Relaxed structures: Pm-3n V3Si(111) on P6/mmm LaCu2(0001)

3 cells of V3Si(111) on 7 of LaCu2(0001), with [1-21] along [5-4-10]; the film is strained by −1.0% and −1.0% in the plane and +0.9% along its normal. The learned potential PET-MAD placed the film on the substrate, for up to three pairs of terminations. DFT then relaxed up to 6 Å on each side of the interface, with the rest of the substrate held and the rest of the film rigid, and the same atoms of each slab alone.

The interface (42 Cu, 21 La, 27 Si and 81 V atoms), relaxed in r2SCAN+rVV10:
171
Lattice="-2.1417 11.1284 0 -8.5666 -7.4189 0 0 0 35.84" pbc="T T F"
La -6.423 -3.715 6.96
La -8.565 -0.006 6.96
La -4.281 -0.006 6.96
La -6.423 3.703 6.96
La -2.14 3.703 6.96
La -4.281 7.413 6.96
La -2.14 11.122 6.96
Cu -8.564 -4.95 8.595
Cu -8.562 -2.477 8.593
Cu -4.279 -2.477 8.593
Cu -6.423 -1.24 8.595
Cu -2.139 -1.24 8.595
Cu -6.421 1.233 8.593
Cu -2.138 1.233 8.593
Cu -8.564 2.469 8.595
Cu -4.281 2.469 8.595
Cu -8.562 4.942 8.593
Cu -4.279 4.942 8.593
Cu -6.423 6.179 8.595
Cu -2.139 6.179 8.595
Cu -2.138 8.652 8.593
La -6.432 -3.716 10.552
La -8.573 -0.006 10.552
La -4.29 -0.006 10.552
La -0.007 -0.006 10.552
La -6.432 3.703 10.552
La -2.148 3.703 10.552
La -4.29 7.413 10.552
Cu -2.2 -1.268 12.246
Cu -4.302 -2.46 12.311
Cu -2.164 1.231 12.334
Cu -4.271 2.506 12.326
Cu -8.527 -2.47 12.426
Cu -6.481 -1.137 12.386
Cu -6.495 1.311 12.409
Cu -6.476 6.14 12.417
Cu -2.137 8.635 12.428
Cu -4.198 4.99 12.474
Cu -2.038 6.211 12.501
Cu -8.54 -5.001 12.651
Cu -8.633 2.447 12.798
Cu -8.707 4.84 13.15
La -6.239 -3.454 14.163
La -4.454 0.082 14.16
La -6.162 3.736 14.296
La -1.952 3.682 14.304
La -4.238 7.453 14.288
La -0.707 -0.342 14.458
La -8.397 0.141 14.779
Cu -7.892 -5.482 15.265
Cu -8.829 3.118 15.3
Cu -4.025 4.996 15.797
Cu -4.379 2.302 16.412
Cu -1.53 5.861 16.434
Cu -1.727 1.757 16.531
Cu -7.782 4.894 16.479
Cu -6.092 6.751 16.466
Cu -2.274 8.466 16.465
Cu -3.345 -0.172 16.607
Cu -6.564 -3.902 16.737
Cu -8.929 -3.664 16.933
Cu -6.839 2.486 16.931
Cu -4.663 8.734 16.964
V -4.998 -2.28 17.699
V -7.597 -1.458 17.687
V -5.546 0.333 17.72
V -9.329 2.541 17.718
V -7.753 -5.937 17.753
V -1.139 -0.297 17.782
V -2.939 3.782 17.767
V -5.527 4.724 17.792
V -3.443 6.515 17.753
Si -9.624 0.042 18.372
Si -3.212 1.316 18.491
Si -7.507 6.251 18.515
V -7.287 0.949 19.004
V -5.184 2.881 19.03
V -7.884 3.746 19.019
V -1.479 4.975 19.016
V -5.165 7.148 19.046
V -3.014 9.073 19.045
V -7.343 -3.24 19.074
V -3.629 -1.178 19.082
V -0.848 2.2 19.065
Si -6.075 -1.156 19.742
Si -10.326 3.758 19.785
Si -3.94 5.007 19.765
V -8.58 -1.204 20.347
V -2.701 7.18 20.343
V -7.011 -5.178 20.382
V -4.79 -3.288 20.369
V -2.126 0.024 20.38
V -4.866 1.015 20.385
V -9.063 1.595 20.357
V -2.655 2.872 20.381
V -6.435 4.978 20.392
Si -8.937 -3.636 21.098
Si -6.791 2.538 21.085
Si -4.631 8.716 21.095
V -6.63 -2.715 21.743
V -4.45 -0.873 21.748
V -7.14 0.083 21.737
V -2.314 5.315 21.747
V -0.721 1.321 21.754
V -4.489 3.454 21.757
V -8.729 4.075 21.751
V -5 6.27 21.754
V -2.322 9.636 21.752
Si -9.64 0.061 22.393
Si -3.216 1.3 22.397
Si -7.504 6.258 22.398
V -7.861 -4.871 23.108
V -4.103 -2.712 23.11
V -8.392 -2.103 23.107
V -1.967 -0.866 23.107
V -5.719 1.312 23.108
V -8.386 2.234 23.11
V -1.961 3.47 23.11
V -6.25 4.079 23.107
V -3.578 7.494 23.108
Si -6.072 -1.167 23.791
Si -10.355 3.779 23.791
Si -3.93 5.016 23.791
V -6.434 -3.642 24.447
V -3.746 -0.24 24.449
V -8.035 0.384 24.448
V -1.61 1.621 24.448
V -4.292 2.541 24.447
V -8.03 4.706 24.449
V -1.604 5.942 24.449
V -5.893 6.566 24.448
V -2.15 8.723 24.447
Si -8.927 -3.637 25.145
Si -6.785 2.546 25.145
Si -4.643 8.728 25.145
V -7.674 -5.77 25.787
V -4.974 -2.418 25.791
V -7.706 -1.487 25.788
V -1.281 -0.25 25.788
V -5.532 0.412 25.787
V -9.258 2.528 25.791
V -2.833 3.765 25.791
V -5.565 4.696 25.788
V -3.39 6.595 25.787
Si -9.641 0.073 26.461
Si -3.216 1.31 26.461
Si -7.5 6.256 26.461
V -7.281 -3.404 27.184
V -3.526 -1.09 27.186
V -7.405 1.003 27.182
V -0.98 2.24 27.182
V -5.139 2.778 27.184
V -7.809 3.856 27.186
V -1.384 5.092 27.186
V -5.264 7.186 27.182
V -2.998 8.96 27.184
Si -6.071 -1.164 27.668
Si -10.355 3.782 27.668
Si -3.93 5.019 27.668
V -6.929 -5.31 28.446
V -4.945 -3.295 28.443
V -8.479 -1.068 28.442
V -2.054 0.169 28.442
V -4.787 0.873 28.446
V -9.228 1.651 28.443
V -2.803 2.887 28.443
V -6.337 5.114 28.442
V -2.646 7.055 28.446
Si -8.925 -3.637 29.017
Si -6.783 2.546 29.017
Si -4.641 8.728 29.017

The strained slab of Pm-3n V3Si(111) alone (27 Si and 81 V atoms), relaxed in r2SCAN+rVV10:
108
Lattice="-2.1417 11.1284 0 -8.5666 -7.4189 0 0 0 25.6" pbc="T T F"
V -7.553 -5.992 7.184
V -5.209 -2.417 7.186
V -7.57 -1.288 7.185
V -1.144 -0.052 7.185
V -5.411 0.19 7.184
V -9.492 2.529 7.186
V -3.068 3.766 7.186
V -5.428 4.895 7.185
V -3.27 6.373 7.184
Si -9.633 0.067 7.834
Si -3.208 1.303 7.834
Si -7.492 6.249 7.834
V -7.327 -3.227 8.397
V -3.648 -1.23 8.394
V -7.219 0.954 8.394
V -0.794 2.19 8.394
V -5.185 2.955 8.397
V -7.931 3.715 8.394
V -1.506 4.952 8.394
V -5.077 7.136 8.394
V -3.044 9.138 8.397
Si -6.063 -1.17 9.201
Si -10.346 3.776 9.202
Si -3.921 5.013 9.201
V -6.99 -5.186 9.742
V -4.794 -3.308 9.743
V -8.55 -1.199 9.745
V -2.125 0.038 9.746
V -4.849 0.996 9.741
V -9.077 1.638 9.744
V -2.652 2.875 9.743
V -6.408 4.984 9.745
V -2.707 7.179 9.741
Si -8.921 -3.642 10.458
Si -6.779 2.54 10.458
Si -4.637 8.723 10.458
V -6.615 -2.737 11.127
V -4.435 -0.865 11.13
V -7.143 0.091 11.126
V -0.718 1.327 11.126
V -4.473 3.445 11.127
V -8.719 4.081 11.131
V -2.294 5.318 11.13
V -5.002 6.274 11.126
V -2.331 9.628 11.127
Si -9.633 0.065 11.78
Si -3.209 1.302 11.78
Si -7.492 6.247 11.78
V -7.853 -4.872 12.48
V -4.095 -2.714 12.482
V -8.384 -2.105 12.479
V -1.959 -0.868 12.479
V -5.712 1.31 12.48
V -8.378 2.232 12.482
V -1.953 3.469 12.482
V -6.242 4.078 12.479
V -3.57 7.492 12.48
Si -6.064 -1.169 13.163
Si -10.347 3.777 13.163
Si -3.922 5.014 13.163
V -6.426 -3.643 13.82
V -3.738 -0.242 13.821
V -8.027 0.382 13.821
V -1.602 1.619 13.821
V -4.284 2.539 13.82
V -8.022 4.704 13.821
V -1.597 5.94 13.821
V -5.886 6.565 13.821
V -2.143 8.721 13.82
Si -8.919 -3.639 14.517
Si -6.777 2.544 14.517
Si -4.636 8.726 14.517
V -7.666 -5.772 15.159
V -4.966 -2.419 15.163
V -7.699 -1.489 15.161
V -1.274 -0.252 15.161
V -5.524 0.41 15.159
V -9.25 2.527 15.163
V -2.825 3.763 15.163
V -5.557 4.694 15.161
V -3.383 6.593 15.159
Si -9.633 0.072 15.833
Si -3.208 1.308 15.833
Si -7.492 6.254 15.833
V -7.273 -3.406 16.556
V -3.518 -1.092 16.558
V -7.398 1.001 16.555
V -0.973 2.238 16.555
V -5.132 2.776 16.556
V -7.802 3.854 16.558
V -1.377 5.09 16.558
V -5.256 7.184 16.555
V -2.99 8.959 16.556
Si -6.064 -1.165 17.04
Si -10.347 3.781 17.04
Si -3.922 5.017 17.04
V -6.921 -5.311 17.818
V -4.937 -3.297 17.816
V -8.471 -1.07 17.815
V -2.046 0.167 17.815
V -4.78 0.871 17.818
V -9.22 1.649 17.816
V -2.795 2.885 17.816
V -6.329 5.113 17.815
V -2.638 7.053 17.818
Si -8.917 -3.638 18.39
Si -6.775 2.544 18.39
Si -4.633 8.726 18.39

The interface (42 Cu, 21 La, 27 Si and 81 V atoms), relaxed in r2SCAN+rVV10:
171
Lattice="-2.1417 11.1284 0 -8.5666 -7.4189 0 0 0 34.56" pbc="T T F"
La -6.423 -3.715 6.537
La -8.565 -0.006 6.537
La -4.281 -0.006 6.537
La -6.423 3.703 6.537
La -2.14 3.703 6.537
La -4.281 7.413 6.537
La -2.14 11.122 6.537
Cu -8.564 -4.95 8.172
Cu -8.562 -2.477 8.17
Cu -4.279 -2.477 8.17
Cu -6.423 -1.24 8.172
Cu -2.139 -1.24 8.172
Cu -6.421 1.233 8.17
Cu -2.138 1.233 8.17
Cu -8.564 2.469 8.172
Cu -4.281 2.469 8.172
Cu -8.562 4.942 8.17
Cu -4.279 4.942 8.17
Cu -6.423 6.179 8.172
Cu -2.139 6.179 8.172
Cu -2.138 8.652 8.17
La -6.432 -3.716 10.129
La -8.573 -0.006 10.129
La -4.29 -0.006 10.129
La -0.007 -0.006 10.129
La -6.432 3.703 10.129
La -2.148 3.703 10.129
La -4.29 7.413 10.129
Cu -8.646 -4.931 11.867
Cu -8.574 -2.476 11.919
Cu -6.407 -1.307 11.868
Cu -6.469 1.211 11.871
Cu -4.258 4.912 11.873
Cu -8.566 4.98 11.865
Cu -2.099 6.239 11.874
Cu -4.289 2.443 12.149
Cu -8.598 2.481 12.138
Cu -6.408 6.195 12.137
Cu -4.223 -2.516 12.296
Cu -2.215 1.196 12.308
Cu -2.146 8.729 12.309
Cu -2.148 -1.24 12.581
La -6.439 3.706 13.73
La -8.427 -6.997 13.942
La -6.558 -3.747 13.895
La -8.465 -0.094 13.903
La -4.718 -0.086 13.948
La -2.118 3.836 13.899
La -4.001 7.085 13.945
Cu -4.061 -2.651 15.098
Cu -2.413 1.123 15.103
Cu -2.104 8.938 15.09
Cu -2.144 -1.241 15.224
Cu -4.509 2.417 15.232
Cu -8.518 2.7 15.236
Cu -6.26 6.016 15.232
Cu -8.573 -2.478 15.615
Cu -1.941 6.628 16.149
Cu -6.141 -1.64 16.154
Cu -6.854 1.032 16.197
Cu -0.492 2.42 16.154
Cu -3.893 4.683 16.195
Cu -8.535 5.411 16.193
Si -5.091 -3.69 16.892
Si -9.259 1.144 16.891
Si -2.79 2.539 16.894
V -3.701 -1.342 17.353
V -1.451 0.158 17.352
V -3.417 8.59 17.354
V -7.561 -3.731 17.531
V -7.987 -0.974 17.53
V -5.413 2.505 17.514
V -7.971 3.431 17.512
V -1.596 4.702 17.534
V -5.894 5.178 17.508
Si -7.836 -6.204 18.185
Si -5.706 0.02 18.182
Si -3.598 6.175 18.186
V -3.327 0.89 18.718
V -10.415 2.426 18.724
V -5.54 7.802 18.724
V -6.11 -2.453 18.81
V -9.816 -0.357 18.808
V -7.664 1.582 18.806
V -1.21 2.805 18.811
V -3.967 3.7 18.807
V -7.647 5.841 18.806
Si -2.141 -1.238 19.426
Si -8.567 -2.475 19.533
Si -6.425 3.707 19.534
V -7.301 -4.628 20.141
V -4.613 -1.238 20.121
V -7.339 -0.297 20.144
V -0.906 0.899 20.123
V -5.151 1.565 20.14
V -8.917 3.672 20.144
V -2.502 4.922 20.146
V -5.212 5.882 20.142
V -3.05 7.749 20.123
Si -4.994 -3.701 20.82
Si -9.296 1.23 20.823
Si -2.849 2.458 20.821
V -9.108 -4.041 21.494
V -6.939 -2.164 21.493
V -9.654 -1.226 21.495
V -3.215 -0.004 21.464
V -6.972 2.153 21.485
V -4.804 4.011 21.488
V -7.504 4.956 21.483
V -4.822 8.344 21.463
V -2.678 10.196 21.463
Si -7.855 -6.193 22.157
Si -5.706 0.001 22.157
Si -3.577 6.185 22.157
V -6.6 -4.021 22.859
V -4.464 -2.176 22.856
V -8.217 0.003 22.857
V -1.792 1.239 22.857
V -4.458 2.161 22.859
V -8.748 2.77 22.856
V -2.323 4.007 22.856
V -6.075 6.185 22.857
V -2.317 8.344 22.859
Si -8.568 -2.475 23.54
Si -2.143 -1.238 23.54
Si -6.426 3.708 23.54
V -8.934 -4.943 24.177
V -6.248 -1.557 24.177
V -4.098 0.31 24.176
V -6.792 1.239 24.177
V -10.531 3.388 24.177
V -4.106 4.625 24.177
V -8.381 5.256 24.176
V -1.956 6.493 24.176
V -4.65 7.422 24.177
Si -4.998 -3.71 24.877
Si -9.281 1.236 24.877
Si -2.856 2.473 24.877
V -7.458 -3.701 25.566
V -3.76 -1.586 25.565
V -8.059 -0.898 25.563
V -1.634 0.339 25.563
V -5.316 2.481 25.566
V -8.043 3.36 25.565
V -1.618 4.596 25.565
V -5.917 5.285 25.563
V -3.174 8.663 25.566
Si -7.853 -6.183 26.114
Si -5.711 -0.001 26.114
Si -3.57 6.182 26.114
V -6.01 -2.401 26.934
V -9.909 -0.295 26.932
V -3.484 0.941 26.932
V -7.641 1.456 26.934
V -10.293 2.545 26.934
V -1.217 2.693 26.934
V -3.868 3.782 26.934
V -7.768 5.887 26.932
V -5.5 7.639 26.934
Si -8.566 -2.472 27.497
Si -2.142 -1.235 27.497
Si -6.425 3.711 27.497
V -7.471 -4.696 28.116
V -4.609 -1.066 28.118
V -7.184 -0.416 28.118
V -0.759 0.821 28.118
V -5.33 1.486 28.116
V -8.893 3.88 28.118
V -2.467 5.116 28.118
V -5.042 5.767 28.118
V -3.188 7.668 28.116

The strained slab of Pm-3n V3Si(111) alone (27 Si and 81 V atoms), relaxed in r2SCAN+rVV10:
108
Lattice="-2.1417 11.1284 0 -8.5666 -7.4189 0 0 0 25.6" pbc="T T F"
Si -4.992 -3.716 7.172
Si -9.275 1.229 7.172
Si -2.85 2.466 7.172
V -7.572 -3.841 7.778
V -3.815 -1.414 7.779
V -7.879 -0.936 7.782
V -1.454 0.3 7.782
V -5.43 2.342 7.778
V -8.099 3.532 7.779
V -1.674 4.769 7.779
V -5.737 5.247 7.782
V -3.288 8.524 7.778
Si -7.851 -6.184 8.566
Si -5.709 -0.002 8.566
Si -3.567 6.181 8.566
V -6.137 -2.489 9.005
V -9.768 -0.366 9.007
V -3.343 0.87 9.008
V -7.652 1.615 9.007
V -10.42 2.456 9.005
V -1.227 2.852 9.008
V -3.995 3.693 9.005
V -7.626 5.816 9.008
V -5.51 7.798 9.007
Si -8.564 -2.475 9.756
Si -2.139 -1.239 9.756
Si -6.422 3.707 9.755
V -7.293 -4.601 10.431
V -4.62 -1.276 10.433
V -7.358 -0.31 10.429
V -0.934 0.926 10.429
V -5.151 1.582 10.431
V -8.903 3.67 10.433
V -2.478 4.907 10.433
V -5.217 5.872 10.428
V -3.01 7.764 10.432
Si -4.996 -3.712 11.091
Si -9.279 1.234 11.091
Si -2.854 2.47 11.091
V -9.112 -4.034 11.742
V -6.939 -2.166 11.744
V -9.645 -1.222 11.74
V -3.22 0.015 11.74
V -6.97 2.149 11.742
V -4.798 4.017 11.744
V -7.503 4.961 11.74
V -4.828 8.331 11.742
V -2.656 10.199 11.744
Si -7.85 -6.183 12.43
Si -5.708 0 12.43
Si -3.567 6.182 12.43
V -6.594 -4.019 13.128
V -4.459 -2.174 13.125
V -8.211 0.005 13.126
V -1.786 1.241 13.126
V -4.453 2.163 13.128
V -8.742 2.772 13.125
V -2.317 4.009 13.125
V -6.069 6.187 13.126
V -2.311 8.346 13.128
Si -8.562 -2.473 13.81
Si -2.137 -1.236 13.81
Si -6.421 3.71 13.81
V -8.928 -4.941 14.446
V -6.242 -1.556 14.446
V -4.092 0.312 14.445
V -6.786 1.241 14.446
V -10.526 3.39 14.446
V -4.101 4.627 14.446
V -8.375 5.258 14.445
V -1.95 6.495 14.445
V -4.645 7.424 14.446
Si -4.992 -3.708 15.146
Si -9.276 1.238 15.146
Si -2.851 2.475 15.146
V -7.452 -3.7 15.835
V -3.754 -1.584 15.835
V -8.053 -0.896 15.833
V -1.628 0.341 15.833
V -5.311 2.483 15.835
V -8.038 3.362 15.835
V -1.613 4.598 15.835
V -5.911 5.287 15.833
V -3.169 8.665 15.835
Si -7.847 -6.181 16.384
Si -5.706 0.001 16.384
Si -3.564 6.184 16.384
V -6.004 -2.399 17.204
V -9.904 -0.293 17.201
V -3.479 0.943 17.201
V -7.636 1.458 17.204
V -10.287 2.547 17.204
V -1.211 2.695 17.204
V -3.862 3.784 17.204
V -7.762 5.889 17.201
V -5.494 7.641 17.204
Si -8.561 -2.47 17.766
Si -2.136 -1.233 17.766
Si -6.419 3.713 17.766
V -7.466 -4.694 18.386
V -4.604 -1.064 18.387
V -7.178 -0.414 18.387
V -0.753 0.823 18.387
V -5.324 1.488 18.386
V -8.887 3.882 18.387
V -2.462 5.118 18.387
V -5.037 5.769 18.387
V -3.182 7.67 18.386

The interface (42 Cu, 21 La, 27 Si and 81 V atoms), relaxed in r2SCAN+rVV10:
171
Lattice="-2.1417 11.1284 0 -8.5666 -7.4189 0 0 0 35.84" pbc="T T F"
Cu -8.562 -4.938 6.698
Cu -8.561 -2.464 6.7
Cu -4.278 -2.464 6.7
Cu -6.42 -1.229 6.698
Cu -2.137 -1.228 6.698
Cu -6.419 1.245 6.7
Cu -2.136 1.245 6.7
Cu -8.562 2.481 6.698
Cu -4.278 2.481 6.698
Cu -8.561 4.955 6.7
Cu -4.278 4.955 6.7
Cu -6.42 6.19 6.698
Cu -2.137 6.19 6.698
Cu -2.136 8.664 6.7
La -8.561 -7.414 8.457
La -6.419 -3.704 8.457
La -8.56 0.005 8.457
La -4.277 0.005 8.457
La -6.419 3.714 8.457
La -2.136 3.714 8.457
La -4.277 7.424 8.457
Cu -8.568 -4.943 10.382
Cu -8.566 -2.47 10.379
Cu -4.282 -2.47 10.379
Cu -6.426 -1.233 10.382
Cu -2.143 -1.233 10.382
Cu -6.424 1.24 10.379
Cu -2.141 1.24 10.379
Cu -8.568 2.476 10.382
Cu -4.284 2.476 10.382
Cu -8.566 4.949 10.379
Cu -4.282 4.949 10.379
Cu -6.426 6.186 10.382
Cu -2.143 6.186 10.382
Cu -2.141 8.659 10.379
La -4.289 0 12.142
La -2.082 3.738 12.249
La -8.622 0.036 12.255
La -4.302 7.362 12.256
La -6.488 -3.81 12.378
La -10.603 3.712 12.371
La -6.494 3.812 12.383
Cu -2.141 -1.291 13.931
Cu -6.483 -1.211 13.916
Cu -4.236 2.517 13.913
Cu -4.34 -2.538 13.988
Cu -2.058 1.23 13.983
Cu -6.464 1.319 13.971
Cu -8.584 -2.541 14.18
Cu -4.336 4.994 14.174
Cu -2.142 6.182 14.186
Cu -2.083 8.677 14.181
Cu -8.392 -5.114 14.531
Cu -8.506 2.723 14.529
Cu -6.653 6.126 14.524
La -4.296 0.016 15.558
Cu -8.562 4.958 15.602
La -8.448 0.066 15.899
La -2.148 3.573 15.901
La -4.394 7.489 15.902
La -6.518 -3.114 16.295
La -0.453 -0.371 16.296
La -5.869 3.512 16.298
V -7.878 -5.976 17.894
V -8.012 3.59 17.898
V -7.669 6.113 17.896
V -3.402 -1.298 18.138
V -5.843 -0.098 18.135
V -3.589 1.421 18.141
V -1.11 4.976 18.136
V -3.719 5.906 18.138
V -1.595 7.707 18.135
Si -7.893 1.233 18.784
Si -1.411 2.533 18.783
Si -5.678 7.393 18.783
V -8.25 -1.278 19.246
V -7.577 -4.004 19.268
V -5.524 -2.104 19.281
V -1.824 -0.008 19.276
V -5.489 2.143 19.281
V -9.863 2.873 19.264
V -3.411 4.099 19.253
V -6.11 4.874 19.263
V -3.325 8.339 19.256
Si -8.564 4.956 20.004
Si -4.279 0.009 20.102
Si -2.138 6.197 20.091
V -5.179 -4.005 20.665
V -2.985 -2.145 20.672
V -6.793 -0.027 20.674
V -9.493 0.938 20.704
V -0.359 1.245 20.666
V -3.064 2.205 20.671
V -7.306 2.792 20.663
V -0.871 4.063 20.702
V -4.618 6.162 20.703
Si -7.127 -2.47 21.353
Si -5.008 3.719 21.354
Si -2.848 9.917 21.354
V -7.499 -4.924 21.986
V -4.831 -1.558 22.016
V -9.079 -0.924 22.029
V -2.648 0.32 22.017
V -5.363 1.27 22.014
V -9.106 3.4 21.987
V -2.694 4.637 22.031
V -6.946 5.263 21.99
V -3.213 7.455 22.03
Si -7.851 1.252 22.687
Si -1.423 2.485 22.688
Si -5.712 7.428 22.686
V -6.071 -3.689 23.383
V -8.737 -2.767 23.385
V -2.312 -1.531 23.385
V -6.602 -0.922 23.382
V -0.177 0.315 23.382
V -3.929 2.493 23.383
V -6.596 3.415 23.385
V -4.46 5.261 23.382
V -1.787 8.676 23.383
Si -4.281 0.014 24.066
Si -8.565 4.96 24.066
Si -2.14 6.197 24.066
V -8.386 -4.617 24.723
V -4.643 -2.46 24.722
V -8.381 -0.296 24.723
V -1.956 0.941 24.723
V -6.245 1.565 24.723
V -8.927 2.486 24.722
V -2.502 3.722 24.722
V -6.239 5.887 24.723
V -4.103 7.748 24.723
Si -7.136 -2.456 25.42
Si -4.995 3.727 25.42
Si -2.853 9.909 25.42
V -8.058 -6.488 26.063
V -5.883 -4.589 26.062
V -3.184 -1.236 26.065
V -5.916 -0.305 26.063
V -3.742 1.593 26.062
V -7.467 3.71 26.065
V -1.042 4.946 26.065
V -3.774 5.877 26.063
V -1.6 7.776 26.062
Si -7.851 1.255 26.735
Si -1.426 2.491 26.735
Si -5.709 7.437 26.735
V -7.757 -3.998 27.457
V -5.491 -2.223 27.459
V -8.161 -1.145 27.461
V -1.736 0.091 27.461
V -5.615 2.184 27.457
V -9.774 2.723 27.459
V -3.349 3.959 27.459
V -6.019 5.037 27.461
V -3.473 8.367 27.457
Si -4.281 0.018 27.942
Si -8.564 4.964 27.942
Si -2.139 6.2 27.942
V -5.139 -4.128 28.721
V -3.154 -2.114 28.718
V -6.688 0.113 28.717
V -9.422 0.818 28.721
V -0.263 1.35 28.717
V -2.997 2.054 28.721
V -7.438 2.832 28.718
V -1.013 4.069 28.718
V -4.546 6.296 28.717
Si -7.134 -2.455 29.292
Si -4.993 3.727 29.292
Si -2.851 9.91 29.292
